Relaxed structures from a DFT study of the etch step (*O)2GeF2 + HCl(g) → (*O)GeClF2 + *OH (HCl breaking the Ge-O back bond; once the site has reacted with 1 HF; Ge in place of the reacting Si atom) on α-cristobalite SiO2(101) with 4.9 single silanols per nm²

They can include metastable forms, forms that only their symmetry keeps from distorting, and reference structures, such as a clean host or a free molecule. Many lattices were held, and may come from another functional. Learned potentials proposed many of the starting structures, and made any amorphous part.

A slab (2 F, 1 Ge, 16 H, 63 O and 31 Si atoms), relaxed in r2SCAN+rVV10 with the first 40 atoms held:
113
Lattice="12.8567 0 0 -2.0524 12.6918 0 0 0 25" pbc="T T F"
H 7.08 2.814 6
H 3.353 5.987 6
H -0.375 9.16 6
H 8.755 12.333 6
H 1.73 0.184 6.474
H 10.859 3.357 6.474
H 7.132 6.53 6.474
H 3.405 9.703 6.474
O 5.86 1.102 7.332
O 2.133 4.275 7.332
O 11.262 7.448 7.332
O 7.535 10.621 7.332
Si 6.589 2.542 7.355
Si 2.862 5.715 7.355
Si -0.866 8.888 7.355
Si 8.264 12.061 7.355
Si 2.254 0.295 7.843
O 9.267 0.518 7.774
Si 11.383 3.467 7.843
O 5.539 3.691 7.774
Si 7.656 6.64 7.843
O 1.812 6.864 7.774
Si 3.929 9.813 7.843
O 10.941 10.037 7.774
O 0 2.816 7.898
O 9.129 5.989 7.898
O 5.402 9.162 7.898
O 1.675 12.335 7.898
Si 5.232 0.017 8.345
O 2.383 1.84 8.29
Si 1.505 3.19 8.345
O 11.512 5.013 8.29
Si 10.634 6.363 8.345
O 7.785 8.186 8.29
Si 6.907 9.536 8.345
O 4.058 11.358 8.29
O 7.806 2.577 8.414
O 4.078 5.75 8.414
O 0.351 8.923 8.414
O 9.481 12.096 8.414
Si 5.38 4.894 8.85
Si 9.104 1.718 8.855
O 10.408 2.669 8.87
O 6.678 5.854 8.861
Si 1.649 8.064 8.853
O 2.953 9.023 8.865
Si 10.779 11.237 8.852
O -0.772 12.19 8.864
O 1.542 3.87 9.806
O 10.654 7.04 9.808
O 6.931 10.153 9.83
O 5.281 0.612 9.85
O 5.215 4.297 10.337
O 1.444 7.492 10.348
O 10.561 10.668 10.344
O 8.89 1.115 10.355
H 5.481 12.019 10.691
O 0.118 2.206 11.206
Si 0.867 3.64 11.248
O 9.126 5.461 11.216
Si 9.959 6.847 11.248
Si 4.553 0.482 11.291
Si 6.254 10.038 11.292
O 1.703 11.767 11.331
O 5.374 8.697 11.429
O 5.311 11.39 11.409
O 3.551 1.738 11.509
O -0.173 4.836 11.563
O 8.979 8.087 11.576
Si 9.446 1.433 11.864
Si 5.683 4.588 11.864
Si 1.918 7.706 11.883
Si 11.068 10.895 11.867
O 10.916 0.81 12.062
O 9.566 3.025 12.09
O 5.793 6.176 12.131
O 3.381 7.077 12.114
O -0.332 10.234 12.065
O 7.146 3.971 12.159
O -1.624 12.465 12.207
Si 12.464 1.157 12.336
Si 8.698 4.367 12.34
O 2.04 9.276 12.252
O 2.012 3.682 12.389
O 11.121 6.822 12.375
Si 4.907 7.499 12.434
O 7.424 10.079 12.397
Si 1.198 10.645 12.386
O 5.634 0.622 12.477
Si 3.352 2.828 12.706
Si -0.42 5.947 12.721
Si 8.73 9.185 12.749
O 4.615 3.832 12.815
O 0.853 6.94 12.833
O 10.011 10.169 12.853
O 8.491 0.739 12.954
Ge 6.976 0.043 13.395
O -0.171 1.824 13.805
O 8.977 4.984 13.817
F 4.936 11.102 13.92
O 1.406 11.308 13.857
O 5.028 7.955 13.975
O 3.022 2.094 14.118
H 9.897 4.959 14.124
O -0.792 5.21 14.126
H 0.726 1.753 14.163
O 8.377 8.451 14.152
H -0.361 4.371 14.323
H 8.744 7.576 14.321
H 5.872 8.295 14.294
H 3.669 1.475 14.474
H 1.593 10.72 14.593
F 6.64 0.795 14.907

A slab (1 Cl, 2 F, 1 Ge, 17 H, 63 O and 31 Si atoms), relaxed in r2SCAN+rVV10 with the first 40 atoms held:
115
Lattice="12.8567 0 0 -2.0524 12.6918 0 0 0 25" pbc="T T F"
H 7.08 2.814 6
H 3.353 5.987 6
H -0.375 9.16 6
H 8.755 12.333 6
H 1.73 0.184 6.474
H 10.859 3.357 6.474
H 7.132 6.53 6.474
H 3.405 9.703 6.474
O 5.86 1.102 7.332
O 2.133 4.275 7.332
O 11.262 7.448 7.332
O 7.535 10.621 7.332
Si 6.589 2.542 7.355
Si 2.862 5.715 7.355
Si -0.866 8.888 7.355
Si 8.264 12.061 7.355
Si 2.254 0.295 7.843
O 9.267 0.518 7.774
Si 11.383 3.467 7.843
O 5.539 3.691 7.774
Si 7.656 6.64 7.843
O 1.812 6.864 7.774
Si 3.929 9.813 7.843
O 10.941 10.037 7.774
O 0 2.816 7.898
O 9.129 5.989 7.898
O 5.402 9.162 7.898
O 1.675 12.335 7.898
Si 5.232 0.017 8.345
O 2.383 1.84 8.29
Si 1.505 3.19 8.345
O 11.512 5.013 8.29
Si 10.634 6.363 8.345
O 7.785 8.186 8.29
Si 6.907 9.536 8.345
O 4.058 11.358 8.29
O 7.806 2.577 8.414
O 4.078 5.75 8.414
O 0.351 8.923 8.414
O 9.481 12.096 8.414
Si 10.779 11.238 8.85
Si 9.103 1.717 8.851
O 10.408 2.667 8.872
Si 5.378 4.894 8.851
O 6.677 5.854 8.863
Si 1.649 8.065 8.858
O 2.954 9.022 8.863
O -0.771 12.19 8.864
O 5.302 0.612 9.848
O 1.558 3.866 9.807
O 10.628 7.025 9.817
O 6.943 10.161 9.829
O 8.877 1.082 10.338
O 5.201 4.306 10.34
O 10.546 10.683 10.343
O 1.451 7.514 10.362
H 5.599 12.04 10.712
O 0.138 2.18 11.177
Si 0.892 3.611 11.25
Si 4.584 0.43 11.287
O 9.16 5.434 11.281
Si 9.979 6.83 11.283
Si 6.3 10 11.295
O 1.747 11.709 11.287
O 5.364 8.698 11.395
O 5.386 11.403 11.419
O 3.576 1.673 11.534
O -0.143 4.801 11.587
O 8.996 8.066 11.631
Si 9.467 1.388 11.84
Si 5.69 4.567 11.866
Si 1.93 7.708 11.902
Si 11.09 10.889 11.855
O 10.942 0.761 11.984
O -0.315 10.211 11.998
O 9.569 2.974 12.077
O 7.149 3.928 12.117
O 3.405 7.086 12.105
O 5.803 6.153 12.167
O -1.579 12.458 12.22
Si 12.475 1.134 12.302
O 2.05 9.268 12.313
O 2.035 3.603 12.392
Si 8.698 4.313 12.363
O 11.173 6.812 12.369
Si 4.935 7.491 12.417
O 7.446 10.025 12.41
Si 1.196 10.637 12.387
O 5.675 0.515 12.476
Si 3.387 2.773 12.72
Si -0.389 5.921 12.74
O 4.628 3.804 12.818
O 0.893 6.903 12.845
Si 8.783 9.176 12.806
O 8.539 0.656 12.932
O 10.044 10.183 12.856
Ge 5.007 12.508 13.241
O -0.229 1.827 13.77
F 4.966 10.86 13.785
O 8.891 4.838 13.876
O 5.251 7.952 13.937
O 1.352 11.246 13.876
H 1.177 12.181 14.034
O 3.154 1.965 14.114
O -0.755 5.185 14.142
H 0.624 1.719 14.208
H 9.784 5.032 14.19
H 4.997 8.847 14.195
H -0.437 4.283 14.271
O 8.623 8.522 14.267
H 7.807 8.051 14.467
F 6.785 0.443 14.853
H 3.741 2.197 14.858
H 6.091 1.835 15.628
Cl 5.401 2.781 16.196

A slab (1 Cl, 2 F, 1 Ge, 17 H, 63 O and 31 Si atoms), relaxed in r2SCAN+rVV10 with the first 40 atoms held:
115
Lattice="12.8567 0 0 -2.0524 12.6918 0 0 0 25" pbc="T T F"
H 7.08 2.814 6
H 3.353 5.987 6
H -0.375 9.16 6
H 8.755 12.333 6
H 1.73 0.184 6.474
H 10.859 3.357 6.474
H 7.132 6.53 6.474
H 3.405 9.703 6.474
O 5.86 1.102 7.332
O 2.133 4.275 7.332
O 11.262 7.448 7.332
O 7.535 10.621 7.332
Si 6.589 2.542 7.355
Si 2.862 5.715 7.355
Si -0.866 8.888 7.355
Si 8.264 12.061 7.355
Si 2.254 0.295 7.843
O 9.267 0.518 7.774
Si 11.383 3.467 7.843
O 5.539 3.691 7.774
Si 7.656 6.64 7.843
O 1.812 6.864 7.774
Si 3.929 9.813 7.843
O 10.941 10.037 7.774
O 0 2.816 7.898
O 9.129 5.989 7.898
O 5.402 9.162 7.898
O 1.675 12.335 7.898
Si 5.232 0.017 8.345
O 2.383 1.84 8.29
Si 1.505 3.19 8.345
O 11.512 5.013 8.29
Si 10.634 6.363 8.345
O 7.785 8.186 8.29
Si 6.907 9.536 8.345
O 4.058 11.358 8.29
O 7.806 2.577 8.414
O 4.078 5.75 8.414
O 0.351 8.923 8.414
O 9.481 12.096 8.414
Si 5.379 4.898 8.846
Si 9.104 1.713 8.86
O 10.407 2.666 8.869
O 6.679 5.853 8.863
Si 1.647 8.064 8.856
O 2.952 9.024 8.864
Si 10.779 11.237 8.853
O -0.769 12.189 8.865
O 5.254 0.651 9.833
O 1.56 3.832 9.822
O 10.668 7.012 9.818
O 6.932 10.182 9.822
O 5.197 4.333 10.346
O 1.448 7.489 10.348
O 10.559 10.684 10.349
O 8.886 1.091 10.356
H 5.736 12.097 10.968
O 0.096 2.175 11.214
Si 4.618 0.504 11.304
Si 0.874 3.592 11.259
O 9.145 5.449 11.257
Si 10.018 6.811 11.281
Si 6.382 9.995 11.323
O 5.419 8.708 11.413
O 1.962 11.738 11.499
O 3.597 1.708 11.607
O -0.148 4.795 11.57
O 9.061 8.053 11.625
O 5.525 11.397 11.613
Si -1.714 10.897 11.848
Si 9.436 1.431 11.876
Si 5.701 4.601 11.863
Si 1.957 7.674 11.878
O -0.222 10.303 11.916
O 9.612 3.025 12.033
O 3.443 7.058 12.039
O 10.888 0.76 12.071
O 7.146 3.899 12.087
O 5.847 6.173 12.199
O -1.613 12.465 12.23
Si 12.435 1.129 12.347
H 6.322 1.621 12.322
Si 8.7 4.325 12.337
O 2.088 9.229 12.285
O 5.897 0.745 12.354
O 2.014 3.619 12.411
O 11.195 6.775 12.386
Si 4.949 7.507 12.414
O 7.571 9.978 12.38
Si 1.266 10.608 12.456
Si -0.358 5.894 12.748
Si 3.372 2.834 12.775
O 4.645 3.834 12.821
O 0.933 6.869 12.835
Si 8.887 9.144 12.818
O 8.364 0.903 12.939
O 10.172 10.119 12.869
F 3.925 11.109 13.567
Ge 5.184 12.366 13.573
O -0.23 1.823 13.809
O 8.85 4.852 13.852
O 5.18 7.984 13.945
O 1.17 11.124 13.982
O 3.123 2.148 14.218
H 9.731 5.058 14.191
O -0.698 5.157 14.152
H 4.914 8.88 14.184
H 0.589 1.62 14.278
H -0.378 4.257 14.284
O 8.724 8.482 14.274
F 6.32 11.31 14.342
H 2.019 11.243 14.424
H 7.87 8.112 14.517
H 3.874 1.768 14.691
Cl 6.432 0.779 15.266

A slab (1 Cl, 2 F, 1 Ge, 17 H, 63 O and 31 Si atoms), relaxed in r2SCAN+rVV10 with the first 40 atoms held:
115
Lattice="12.8567 0 0 -2.0524 12.6918 0 0 0 25" pbc="T T F"
H 7.08 2.814 6
H 3.353 5.987 6
H -0.375 9.16 6
H 8.755 12.333 6
H 1.73 0.184 6.474
H 10.859 3.357 6.474
H 7.132 6.53 6.474
H 3.405 9.703 6.474
O 5.86 1.102 7.332
O 2.133 4.275 7.332
O 11.262 7.448 7.332
O 7.535 10.621 7.332
Si 6.589 2.542 7.355
Si 2.862 5.715 7.355
Si -0.866 8.888 7.355
Si 8.264 12.061 7.355
Si 2.254 0.295 7.843
O 9.267 0.518 7.774
Si 11.383 3.467 7.843
O 5.539 3.691 7.774
Si 7.656 6.64 7.843
O 1.812 6.864 7.774
Si 3.929 9.813 7.843
O 10.941 10.037 7.774
O 0 2.816 7.898
O 9.129 5.989 7.898
O 5.402 9.162 7.898
O 1.675 12.335 7.898
Si 5.232 0.017 8.345
O 2.383 1.84 8.29
Si 1.505 3.19 8.345
O 11.512 5.013 8.29
Si 10.634 6.363 8.345
O 7.785 8.186 8.29
Si 6.907 9.536 8.345
O 4.058 11.358 8.29
O 7.806 2.577 8.414
O 4.078 5.75 8.414
O 0.351 8.923 8.414
O 9.481 12.096 8.414
Si 5.379 4.898 8.846
Si 9.104 1.713 8.859
O 10.407 2.665 8.869
O 6.679 5.853 8.863
Si 1.648 8.064 8.856
O 2.952 9.024 8.864
Si 10.779 11.237 8.853
O -0.768 12.189 8.865
O 5.256 0.651 9.832
O 1.56 3.831 9.822
O 10.669 7.014 9.817
O 6.932 10.183 9.821
O 5.199 4.332 10.346
O 1.452 7.489 10.349
O 10.558 10.685 10.348
O 8.883 1.091 10.354
H 5.728 12.096 10.967
O 0.099 2.177 11.22
Si 4.621 0.507 11.304
Si 0.878 3.593 11.262
O 9.149 5.447 11.252
Si 10.018 6.811 11.28
Si 6.382 9.998 11.322
O 5.422 8.708 11.414
O 1.962 11.742 11.503
O 3.599 1.712 11.602
O -0.143 4.798 11.572
O 9.059 8.051 11.625
O 5.521 11.396 11.613
Si -1.713 10.896 11.848
Si 9.439 1.429 11.872
Si 5.705 4.6 11.862
Si 1.96 7.677 11.879
O -0.221 10.301 11.912
O 9.616 3.022 12.029
O 3.445 7.06 12.046
O 10.89 0.754 12.06
O 7.151 3.899 12.085
O 5.849 6.173 12.197
O -1.611 12.463 12.232
Si 12.435 1.126 12.346
H 6.319 1.633 12.321
Si 8.706 4.324 12.333
O 2.092 9.233 12.281
O 5.899 0.754 12.355
O 2.019 3.621 12.414
O 11.195 6.776 12.384
Si 4.953 7.507 12.416
O 7.573 9.982 12.377
Si 1.266 10.609 12.455
Si -0.356 5.899 12.748
Si 3.377 2.833 12.774
O 4.653 3.831 12.821
O 0.932 6.877 12.836
Si 8.887 9.145 12.816
O 8.371 0.901 12.939
O 10.174 10.117 12.869
F 3.918 11.128 13.572
Ge 5.185 12.374 13.579
O -0.24 1.818 13.81
O 8.86 4.852 13.847
O 5.192 7.981 13.946
O 1.163 11.12 13.982
O 3.138 2.143 14.217
H 9.743 5.05 14.186
O -0.697 5.162 14.153
H 4.932 8.878 14.19
H 0.556 1.584 14.302
H -0.362 4.269 14.293
O 8.721 8.484 14.273
F 6.315 11.309 14.344
H 2.01 11.252 14.425
H 7.867 8.109 14.51
H 3.898 1.784 14.691
Cl 6.445 0.798 15.269

A slab (1 Cl, 2 F, 1 Ge, 17 H, 63 O and 31 Si atoms), relaxed in r2SCAN+rVV10 with the first 40 atoms held:
115
Lattice="12.8567 0 0 -2.0524 12.6918 0 0 0 25" pbc="T T F"
H 7.08 2.814 6
H 3.353 5.987 6
H -0.375 9.16 6
H 8.755 12.333 6
H 1.73 0.184 6.474
H 10.859 3.357 6.474
H 7.132 6.53 6.474
H 3.405 9.703 6.474
O 5.86 1.102 7.332
O 2.133 4.275 7.332
O 11.262 7.448 7.332
O 7.535 10.621 7.332
Si 6.589 2.542 7.355
Si 2.862 5.715 7.355
Si -0.866 8.888 7.355
Si 8.264 12.061 7.355
Si 2.254 0.295 7.843
O 9.267 0.518 7.774
Si 11.383 3.467 7.843
O 5.539 3.691 7.774
Si 7.656 6.64 7.843
O 1.812 6.864 7.774
Si 3.929 9.813 7.843
O 10.941 10.037 7.774
O 0 2.816 7.898
O 9.129 5.989 7.898
O 5.402 9.162 7.898
O 1.675 12.335 7.898
Si 5.232 0.017 8.345
O 2.383 1.84 8.29
Si 1.505 3.19 8.345
O 11.512 5.013 8.29
Si 10.634 6.363 8.345
O 7.785 8.186 8.29
Si 6.907 9.536 8.345
O 4.058 11.358 8.29
O 7.806 2.577 8.414
O 4.078 5.75 8.414
O 0.351 8.923 8.414
O 9.481 12.096 8.414
Si 9.107 1.72 8.844
Si 10.778 11.238 8.846
O 10.409 2.675 8.869
Si 5.377 4.892 8.856
O 6.685 5.84 8.866
Si 1.65 8.066 8.854
O 2.954 9.019 8.866
O -0.771 12.189 8.866
O 5.267 0.629 9.839
O 1.562 3.867 9.807
O 10.633 6.994 9.831
O 6.92 10.17 9.827
O 8.929 1.13 10.344
O 10.555 10.66 10.334
O 5.182 4.312 10.356
O 1.441 7.51 10.356
O 0.228 2.121 11.192
O 5.71 8.286 11.218
Si 4.598 0.381 11.283
Si 0.925 3.58 11.254
O 9.198 5.375 11.321
Si 10.007 6.783 11.304
Si 6.276 9.811 11.267
O 1.843 11.625 11.339
O 3.496 1.545 11.534
O -0.15 4.724 11.614
O 4.99 10.708 11.635
O 9.017 8.002 11.664
Si 9.545 1.366 11.815
Si -1.74 10.833 11.84
Si 5.693 4.413 11.891
Si 1.978 7.642 11.879
H 5.023 11.625 11.933
O 11.01 0.74 12.01
O 7.178 3.78 12.039
O 3.47 7.043 11.991
O -0.285 10.142 11.963
O 9.619 2.928 12.191
O -1.531 12.392 12.224
Si 12.556 1.083 12.321
H 6.357 1.178 12.45
O 2.094 3.622 12.377
Si 8.695 4.252 12.374
O 5.772 5.934 12.408
O 11.219 6.77 12.377
Si 5.016 7.358 12.356
O 2.063 9.181 12.379
O 7.458 9.99 12.366
Si 1.222 10.557 12.379
O 5.734 0.441 12.454
Si 3.342 2.65 12.712
O 8.532 0.545 12.812
O 4.697 3.527 12.814
Si -0.351 5.868 12.751
O 0.966 6.807 12.829
Si 8.785 9.152 12.796
O 10.08 10.12 12.846
O -0.131 1.767 13.789
O 5.228 8.032 13.822
O 1.283 11.306 13.831
O 8.758 4.792 13.896
H 4.99 8.96 13.935
O 2.95 1.905 14.11
H 3.327 1.025 14.248
H 0.768 1.739 14.152
H 9.613 5.077 14.243
O -0.705 5.17 14.176
H -0.384 4.274 14.323
O 8.601 8.523 14.272
Ge 6.702 12.539 14.385
H 7.745 8.127 14.47
F 5.658 11.189 14.51
H 0.984 10.807 14.596
F 8.291 11.965 14.612
Cl 8.262 1.219 15.884

A slab (1 Cl, 2 F, 1 Ge, 17 H, 63 O and 31 Si atoms), relaxed in r2SCAN+rVV10 with the first 40 atoms held:
115
Lattice="12.8567 0 0 -2.0524 12.6918 0 0 0 25" pbc="T T F"
H 7.08 2.814 6
H 3.353 5.987 6
H -0.375 9.16 6
H 8.755 12.333 6
H 1.73 0.184 6.474
H 10.859 3.357 6.474
H 7.132 6.53 6.474
H 3.405 9.703 6.474
O 5.86 1.102 7.332
O 2.133 4.275 7.332
O 11.262 7.448 7.332
O 7.535 10.621 7.332
Si 6.589 2.542 7.355
Si 2.862 5.715 7.355
Si -0.866 8.888 7.355
Si 8.264 12.061 7.355
Si 2.254 0.295 7.843
O 9.267 0.518 7.774
Si 11.383 3.467 7.843
O 5.539 3.691 7.774
Si 7.656 6.64 7.843
O 1.812 6.864 7.774
Si 3.929 9.813 7.843
O 10.941 10.037 7.774
O 0 2.816 7.898
O 9.129 5.989 7.898
O 5.402 9.162 7.898
O 1.675 12.335 7.898
Si 5.232 0.017 8.345
O 2.383 1.84 8.29
Si 1.505 3.19 8.345
O 11.512 5.013 8.29
Si 10.634 6.363 8.345
O 7.785 8.186 8.29
Si 6.907 9.536 8.345
O 4.058 11.358 8.29
O 7.806 2.577 8.414
O 4.078 5.75 8.414
O 0.351 8.923 8.414
O 9.481 12.096 8.414
Si 5.377 4.893 8.847
Si 9.103 1.718 8.852
O 10.407 2.668 8.871
O 6.679 5.851 8.863
Si 1.651 8.065 8.852
O 2.954 9.026 8.864
Si 10.78 11.236 8.852
O -0.772 12.19 8.863
O 5.307 0.616 9.846
O 1.522 3.871 9.809
O 10.664 7.027 9.814
O 6.933 10.163 9.83
O 8.876 1.099 10.344
O 5.182 4.293 10.328
O 1.468 7.491 10.346
O 10.568 10.657 10.342
H 5.528 12.007 10.713
Si 4.586 0.469 11.288
O 0.162 2.217 11.268
Si 0.896 3.658 11.282
O 9.19 5.446 11.274
Si 10.018 6.835 11.277
Si 6.315 10.013 11.311
O 1.73 11.759 11.297
O 5.442 8.675 11.448
O 3.599 1.723 11.529
O 5.378 11.391 11.451
O -0.135 4.851 11.631
O 9.026 8.072 11.599
Si 9.484 1.398 11.837
Si 5.705 4.551 11.84
Si 1.977 7.716 11.87
Si -1.744 10.886 11.853
O 10.949 0.755 11.965
O 7.169 3.891 12.037
O -0.289 10.21 12.023
O 9.596 2.985 12.091
O 5.849 6.136 12.126
O 3.439 7.074 12.079
O 2.111 9.29 12.221
O -1.576 12.455 12.184
Si 12.476 1.127 12.338
Si 8.702 4.316 12.318
O 2.082 3.698 12.378
O 11.181 6.827 12.394
Si 4.964 7.46 12.434
O 7.491 10.075 12.4
Si 1.234 10.637 12.355
O 5.682 0.552 12.471
Si 3.391 2.818 12.722
O 4.671 3.802 12.827
Si -0.343 5.983 12.787
O 0.923 6.986 12.844
Si 8.795 9.179 12.765
O 8.548 0.702 12.95
O 10.076 10.16 12.861
Ge 5.006 12.586 13.283
O 12.549 1.714 13.843
O 8.94 4.928 13.806
O 1.428 11.314 13.822
F 5.009 10.981 13.89
O 5.082 7.897 13.98
O 3.057 2.079 14.127
H 0.564 1.884 14.221
O 8.431 8.462 14.174
O -0.497 5.346 14.261
H 5.929 8.218 14.309
H 3.623 1.352 14.408
H 11.574 4.815 14.43
H 8.9 7.651 14.4
H 8.432 4.503 14.519
H 1.533 10.733 14.58
F 6.734 0.636 14.845
H 6.855 2.284 15.331
Cl 6.843 3.509 15.78

A slab (1 Cl, 2 F, 1 Ge, 17 H, 63 O and 31 Si atoms), relaxed in r2SCAN+rVV10 with the first 40 atoms held:
115
Lattice="12.8567 0 0 -2.0524 12.6918 0 0 0 25" pbc="T T F"
H 7.08 2.814 6
H 3.353 5.987 6
H -0.375 9.16 6
H 8.755 12.333 6
H 1.73 0.184 6.474
H 10.859 3.357 6.474
H 7.132 6.53 6.474
H 3.405 9.703 6.474
O 5.86 1.102 7.332
O 2.133 4.275 7.332
O 11.262 7.448 7.332
O 7.535 10.621 7.332
Si 6.589 2.542 7.355
Si 2.862 5.715 7.355
Si -0.866 8.888 7.355
Si 8.264 12.061 7.355
Si 2.254 0.295 7.843
O 9.267 0.518 7.774
Si 11.383 3.467 7.843
O 5.539 3.691 7.774
Si 7.656 6.64 7.843
O 1.812 6.864 7.774
Si 3.929 9.813 7.843
O 10.941 10.037 7.774
O 0 2.816 7.898
O 9.129 5.989 7.898
O 5.402 9.162 7.898
O 1.675 12.335 7.898
Si 5.232 0.017 8.345
O 2.383 1.84 8.29
Si 1.505 3.19 8.345
O 11.512 5.013 8.29
Si 10.634 6.363 8.345
O 7.785 8.186 8.29
Si 6.907 9.536 8.345
O 4.058 11.358 8.29
O 7.806 2.577 8.414
O 4.078 5.75 8.414
O 0.351 8.923 8.414
O 9.481 12.096 8.414
Si 9.105 1.719 8.853
O 10.408 2.67 8.871
Si 5.379 4.893 8.852
O 6.677 5.854 8.86
Si 1.648 8.063 8.853
O 2.953 9.022 8.866
Si 10.78 11.237 8.852
O -0.772 12.19 8.865
O 1.546 3.892 9.791
O 10.66 7.042 9.807
O 6.931 10.153 9.833
O 5.264 0.614 9.853
O 5.225 4.299 10.343
O 1.442 7.483 10.343
O 10.556 10.668 10.343
O 8.897 1.105 10.352
H 5.601 12.068 10.71
O 0.172 2.197 11.191
Si 0.891 3.645 11.238
O 9.15 5.451 11.215
Si 4.578 0.479 11.321
Si 9.978 6.84 11.251
Si 6.291 10.034 11.307
O 5.388 11.435 11.418
O 1.736 11.76 11.361
O 5.374 8.726 11.46
O 3.587 1.732 11.585
O -0.172 4.819 11.565
O 8.996 8.076 11.586
Si 9.486 1.423 11.853
Si 5.703 4.602 11.866
Si 1.93 7.691 11.875
Si 11.094 10.885 11.858
O 10.963 0.813 12.018
O -0.31 10.211 12.024
O 9.581 3.014 12.089
O 5.821 6.195 12.115
O 3.397 7.059 12.083
O 7.164 3.979 12.161
O 2.061 9.257 12.245
O -1.588 12.453 12.202
Si 12.509 1.151 12.318
Si 8.719 4.36 12.34
O 2.05 3.711 12.354
O 11.141 6.815 12.376
Si 4.91 7.496 12.435
O 7.467 10.078 12.398
Si 1.212 10.623 12.392
O 5.709 0.589 12.469
Si 3.375 2.861 12.747
Si -0.404 5.934 12.722
O 4.644 3.862 12.838
O 0.874 6.92 12.832
Si 8.768 9.176 12.761
O 10.048 10.16 12.857
O 8.557 0.704 12.95
Ge 5.014 12.581 13.274
O -0.144 1.823 13.786
O 9.008 4.974 13.817
F 4.997 10.947 13.816
O 1.386 11.26 13.87
O 5.001 7.922 13.986
H 9.931 4.952 14.116
O -0.78 5.2 14.127
H 0.742 1.744 14.171
O 3.022 2.173 14.165
O 8.416 8.453 14.167
H -0.347 4.361 14.326
H 8.75 7.562 14.324
H 5.803 8.345 14.313
H 1.503 10.675 14.623
F 6.792 0.544 14.876
H 3.661 2.2 14.896
H 5.913 1.674 15.8
Cl 5.172 2.505 16.476

A slab (1 Cl, 2 F, 1 Ge, 17 H, 63 O and 31 Si atoms), relaxed in r2SCAN+rVV10 with the first 40 atoms held:
115
Lattice="12.8567 0 0 -2.0524 12.6918 0 0 0 25" pbc="T T F"
H 7.08 2.814 6
H 3.353 5.987 6
H -0.375 9.16 6
H 8.755 12.333 6
H 1.73 0.184 6.474
H 10.859 3.357 6.474
H 7.132 6.53 6.474
H 3.405 9.703 6.474
O 5.86 1.102 7.332
O 2.133 4.275 7.332
O 11.262 7.448 7.332
O 7.535 10.621 7.332
Si 6.589 2.542 7.355
Si 2.862 5.715 7.355
Si -0.866 8.888 7.355
Si 8.264 12.061 7.355
Si 2.254 0.295 7.843
O 9.267 0.518 7.774
Si 11.383 3.467 7.843
O 5.539 3.691 7.774
Si 7.656 6.64 7.843
O 1.812 6.864 7.774
Si 3.929 9.813 7.843
O 10.941 10.037 7.774
O 0 2.816 7.898
O 9.129 5.989 7.898
O 5.402 9.162 7.898
O 1.675 12.335 7.898
Si 5.232 0.017 8.345
O 2.383 1.84 8.29
Si 1.505 3.19 8.345
O 11.512 5.013 8.29
Si 10.634 6.363 8.345
O 7.785 8.186 8.29
Si 6.907 9.536 8.345
O 4.058 11.358 8.29
O 7.806 2.577 8.414
O 4.078 5.75 8.414
O 0.351 8.923 8.414
O 9.481 12.096 8.414
Si 9.104 1.719 8.853
O 10.409 2.668 8.872
Si 5.38 4.894 8.851
O 6.678 5.853 8.86
Si 1.648 8.064 8.854
O 2.952 9.023 8.865
Si 10.78 11.237 8.853
O -0.771 12.191 8.864
O 5.282 0.617 9.847
O 1.544 3.867 9.806
O 10.653 7.04 9.807
O 6.93 10.154 9.83
O 5.215 4.298 10.339
O 1.443 7.489 10.347
O 10.566 10.677 10.35
O 8.882 1.118 10.355
H 5.479 12.006 10.692
O 0.133 2.189 11.201
Si 0.873 3.628 11.249
O 9.138 5.445 11.208
Si 9.962 6.839 11.248
Si 4.565 0.483 11.292
Si 6.268 10.032 11.298
O 1.737 11.758 11.34
O 5.386 8.693 11.436
O 5.324 11.386 11.421
O 3.554 1.728 11.52
O -0.175 4.816 11.566
O 8.973 8.07 11.58
Si 9.453 1.429 11.856
Si 5.684 4.587 11.866
Si 1.922 7.695 11.883
Si 11.077 10.886 11.875
O 10.923 0.807 12.048
O 9.559 3.014 12.111
O 5.799 6.173 12.14
O 3.388 7.067 12.101
O -0.315 10.24 12.057
O 7.148 3.967 12.156
O -1.627 12.454 12.239
Si 12.471 1.152 12.34
Si 8.698 4.367 12.34
O 2.046 9.262 12.259
O 2.018 3.674 12.39
O 11.128 6.812 12.371
Si 4.909 7.495 12.438
O 7.443 10.076 12.395
Si 1.215 10.638 12.391
O 5.669 0.644 12.458
Si 3.356 2.823 12.715
Si -0.417 5.933 12.721
O 4.62 3.827 12.816
O 0.859 6.921 12.83
Si 8.739 9.168 12.761
O 10.035 10.132 12.849
O 8.534 0.691 12.965
Ge 6.983 0.031 13.387
O -0.191 1.852 13.796
O 8.975 4.998 13.811
F 4.922 11.095 13.92
O 1.426 11.303 13.86
O 5.01 7.953 13.979
O 3.033 2.095 14.131
H 9.893 4.976 14.124
O -0.792 5.194 14.124
H 0.671 1.724 14.216
O 8.381 8.419 14.153
H -0.386 4.337 14.303
H 8.705 7.522 14.29
H 5.838 8.321 14.309
H 7.796 12.54 14.342
H 3.689 1.495 14.5
H 1.589 10.718 14.604
F 6.666 0.804 14.891
Cl 8.343 11.9 15.315
